Relaxed structures: Fm-3m TiN(100) on P42/mnm FeGa3(001)

4 cells of TiN(100) on 1 of FeGa3(001), with [01-1] along [100]; the film is strained by +3.0% and +3.0% in the plane and −1.0% along its normal. The learned potential PET-MAD placed the film on the substrate, for up to three pairs of terminations. DFT then relaxed up to 6 Å on each side of the interface, with the rest of the substrate held and the rest of the film rigid, and the same atoms of each slab alone.

The interface (14 Fe, 42 Ga, 24 N and 24 Ti atoms), relaxed in r2SCAN+rVV10:
104
Lattice="6.1677 0 0 0 6.1677 0 0 0 48" pbc="T T F"
Ga 5.197 1.046 6.781
Ga 4.296 3.467 6.884
Ga 2.995 6.121 7.917
Ga 0.485 3.198 7.963
Fe 5.194 5.211 8.102
Fe 0.89 0.898 8.241
Ga 5.188 0.991 9.688
Ga 0.973 5.196 9.678
Ga 2.158 2.087 9.809
Ga 4.057 4.047 9.807
Fe 4.046 2.122 11.376
Ga 0.004 3.089 11.351
Fe 2.128 4.041 11.384
Ga 3.091 6.158 11.358
Ga 2.126 2.126 12.91
Ga 4.042 4.042 12.91
Ga 5.21 0.958 13.079
Ga 0.958 5.21 13.079
Ga 3.084 0 14.61
Fe 0.966 0.966 14.61
Ga 0 3.084 14.61
Fe 5.202 5.202 14.61
Ga 5.21 0.958 16.14
Ga 0.958 5.21 16.14
Ga 2.126 2.126 16.31
Ga 4.042 4.042 16.31
Ga 3.084 0 17.84
Fe 4.05 2.118 17.84
Ga 0 3.084 17.84
Fe 2.118 4.05 17.84
Ga 2.126 2.126 19.371
Ga 4.042 4.042 19.371
Ga 5.21 0.958 19.541
Ga 0.958 5.21 19.541
Ga 3.084 0 21.071
Fe 0.966 0.966 21.071
Ga 0 3.084 21.071
Fe 5.202 5.202 21.071
Ga 5.21 0.958 22.601
Ga 0.958 5.21 22.601
Ga 2.126 2.126 22.771
Ga 4.042 4.042 22.771
Fe 4.052 2.123 24.308
Ga 0.003 3.105 24.297
Fe 2.13 4.042 24.295
Ga 3.069 6.164 24.307
Ga 2.111 2.107 25.826
Ga 5.17 0.941 25.93
Ga 4.075 4.018 25.873
Ga 1.009 5.177 26.017
Fe 0.918 0.927 27.514
Fe 5.299 5.317 27.47
Ga 0.063 3.166 27.65
Ga 3.002 5.693 27.694
Ga 2.624 1.814 28.808
Ga 5.132 1.088 28.869
N 2.356 1.092 30.836
N 2.356 4.204 30.77
N 5.441 4.178 30.804
Ti 0.817 5.664 30.828
N 5.441 1.112 30.859
Ti 0.817 2.707 30.891
Ti 3.937 2.738 30.903
Ti 3.877 5.624 30.872
Ti 2.346 1.096 32.871
Ti 5.44 1.1 32.886
N 3.898 2.649 32.904
N 0.82 2.655 32.877
Ti 2.354 4.189 32.904
Ti 5.457 4.208 32.916
N 0.82 5.731 32.855
N 3.894 5.731 32.879
N 2.36 1.106 34.985
N 5.441 1.104 34.988
Ti 0.814 2.641 34.961
Ti 3.905 2.642 34.968
N 2.357 4.191 34.995
N 5.441 4.189 34.997
Ti 0.81 5.738 34.961
Ti 3.901 5.737 34.963
Ti 2.357 1.107 37.075
Ti 5.44 1.107 37.075
N 0.818 2.648 37.052
N 3.902 2.648 37.052
Ti 2.357 4.191 37.075
Ti 5.44 4.191 37.075
N 0.818 5.732 37.052
N 3.902 5.732 37.052
Ti 0.817 2.647 39.138
Ti 3.901 2.647 39.138
Ti 0.817 5.731 39.138
Ti 3.901 5.731 39.138
N 2.36 1.106 39.158
N 5.444 1.106 39.158
N 2.36 4.19 39.158
N 5.444 4.19 39.158
Ti 2.36 1.105 41.111
Ti 5.444 1.105 41.111
Ti 2.36 4.189 41.111
Ti 5.444 4.189 41.111
N 0.821 2.649 41.264
N 3.905 2.649 41.264
N 0.821 5.733 41.264
N 3.905 5.733 41.264

The strained slab of Fm-3m TiN(100) alone (24 N and 24 Ti atoms), relaxed in r2SCAN+rVV10:
48
Lattice="6.1677 0 0 0 6.1677 0 0 0 24" pbc="T T F"
N 2.368 1.134 6.754
N 5.452 1.134 6.754
N 2.368 4.218 6.754
N 5.452 4.218 6.754
Ti 0.826 2.675 6.902
Ti 3.91 2.675 6.902
Ti 0.826 5.759 6.902
Ti 3.91 5.759 6.902
Ti 2.368 1.134 8.887
Ti 5.452 1.134 8.887
N 0.826 2.676 8.855
N 3.91 2.676 8.855
Ti 2.368 4.218 8.887
Ti 5.452 4.218 8.887
N 0.826 5.76 8.855
N 3.91 5.76 8.855
Ti 0.826 2.676 10.938
Ti 3.91 2.676 10.938
Ti 0.826 5.76 10.938
Ti 3.91 5.76 10.938
N 2.368 1.134 10.977
N 5.452 1.134 10.977
N 2.368 4.218 10.977
N 5.452 4.218 10.977
N 0.828 2.676 13.032
N 3.912 2.676 13.032
N 0.828 5.76 13.032
N 3.912 5.76 13.032
Ti 2.366 1.135 13.055
Ti 5.45 1.135 13.055
Ti 2.366 4.218 13.055
Ti 5.45 4.218 13.055
N 2.37 1.134 15.138
N 5.454 1.134 15.138
Ti 0.827 2.675 15.118
Ti 3.911 2.675 15.118
N 2.37 4.217 15.138
N 5.454 4.217 15.138
Ti 0.827 5.759 15.118
Ti 3.911 5.759 15.118
Ti 2.37 1.132 17.09
Ti 5.454 1.132 17.09
Ti 2.37 4.216 17.09
Ti 5.454 4.216 17.09
N 0.831 2.676 17.244
N 3.915 2.676 17.244
N 0.831 5.76 17.244
N 3.915 5.76 17.244

The interface (14 Fe, 42 Ga, 24 N and 24 Ti atoms), relaxed in r2SCAN+rVV10:
104
Lattice="6.1677 0 0 0 6.1677 0 0 0 48" pbc="T T F"
Ga 2.208 2.197 6.588
Ga 3.964 3.948 6.592
Ga 0.009 3.088 7.761
Ga 3.071 6.151 7.77
Fe 0.884 0.885 7.974
Fe 5.279 5.283 7.97
Ga 5.145 1.02 9.443
Ga 1.008 5.152 9.459
Ga 2.113 2.107 9.624
Ga 4.065 4.058 9.63
Fe 4.043 2.126 11.182
Ga 0.001 3.076 11.177
Fe 2.124 4.043 11.184
Ga 3.086 6.166 11.176
Ga 2.126 2.126 12.718
Ga 4.042 4.042 12.718
Ga 5.21 0.958 12.887
Ga 0.958 5.21 12.887
Ga 3.084 0 14.418
Fe 0.966 0.966 14.418
Ga 0 3.084 14.418
Fe 5.202 5.202 14.418
Ga 5.21 0.958 15.948
Ga 0.958 5.21 15.948
Ga 2.126 2.126 16.118
Ga 4.042 4.042 16.118
Ga 3.084 0 17.648
Fe 4.05 2.118 17.648
Ga 0 3.084 17.648
Fe 2.118 4.05 17.648
Ga 2.126 2.126 19.179
Ga 4.042 4.042 19.179
Ga 5.21 0.958 19.348
Ga 0.958 5.21 19.348
Ga 3.084 0 20.879
Fe 0.966 0.966 20.879
Ga 0 3.084 20.879
Fe 5.202 5.202 20.879
Ga 5.21 0.958 22.409
Ga 0.958 5.21 22.409
Ga 2.126 2.126 22.579
Ga 4.042 4.042 22.579
Ga 3.086 0.002 24.108
Fe 4.039 2.132 24.112
Ga 0.001 3.086 24.108
Fe 2.131 4.04 24.113
Ga 2.092 2.093 25.655
Ga 4.08 4.081 25.654
Ga 5.103 1.074 25.877
Ga 1.072 5.104 25.878
Fe 0.831 0.833 27.299
Fe 5.341 5.343 27.297
Ga 3.089 0.015 27.64
Ga 0.012 3.09 27.641
Ga 2.059 2.062 28.906
Ga 4.098 4.101 28.871
N 1.565 1.574 30.924
N 4.644 4.654 30.921
Ti 0.017 0.025 30.978
Ti 3.113 0.022 31.005
N 4.663 1.553 30.98
Ti 0.012 3.12 31.005
N 1.544 4.672 30.98
Ti 3.104 3.116 31.073
N 0.021 0.03 32.99
N 3.105 0.03 33.007
Ti 1.571 1.58 33.017
Ti 4.651 1.567 33.039
N 0.02 3.114 33.007
Ti 4.638 4.647 33.022
Ti 1.558 4.66 33.039
N 3.105 3.114 33.076
Ti 0.024 0.032 35.097
Ti 3.105 0.031 35.109
N 1.561 1.57 35.129
N 4.651 1.569 35.134
Ti 0.021 3.114 35.109
Ti 3.103 3.112 35.116
N 1.56 4.66 35.134
N 4.649 4.658 35.131
N 0.023 0.03 37.194
N 3.107 0.03 37.194
Ti 1.562 1.573 37.217
Ti 4.646 1.573 37.217
N 0.023 3.114 37.194
N 3.107 3.114 37.194
Ti 1.562 4.657 37.217
Ti 4.646 4.657 37.217
Ti 0.022 0.029 39.28
Ti 3.106 0.029 39.28
N 1.566 1.572 39.3
N 4.649 1.572 39.3
Ti 0.022 3.113 39.28
Ti 3.106 3.113 39.28
N 1.566 4.655 39.3
N 4.649 4.655 39.3
Ti 1.566 1.571 41.252
Ti 4.649 1.571 41.252
Ti 1.566 4.655 41.252
Ti 4.649 4.655 41.252
N 0.026 0.031 41.406
N 3.11 0.031 41.406
N 0.026 3.115 41.406
N 3.11 3.115 41.406
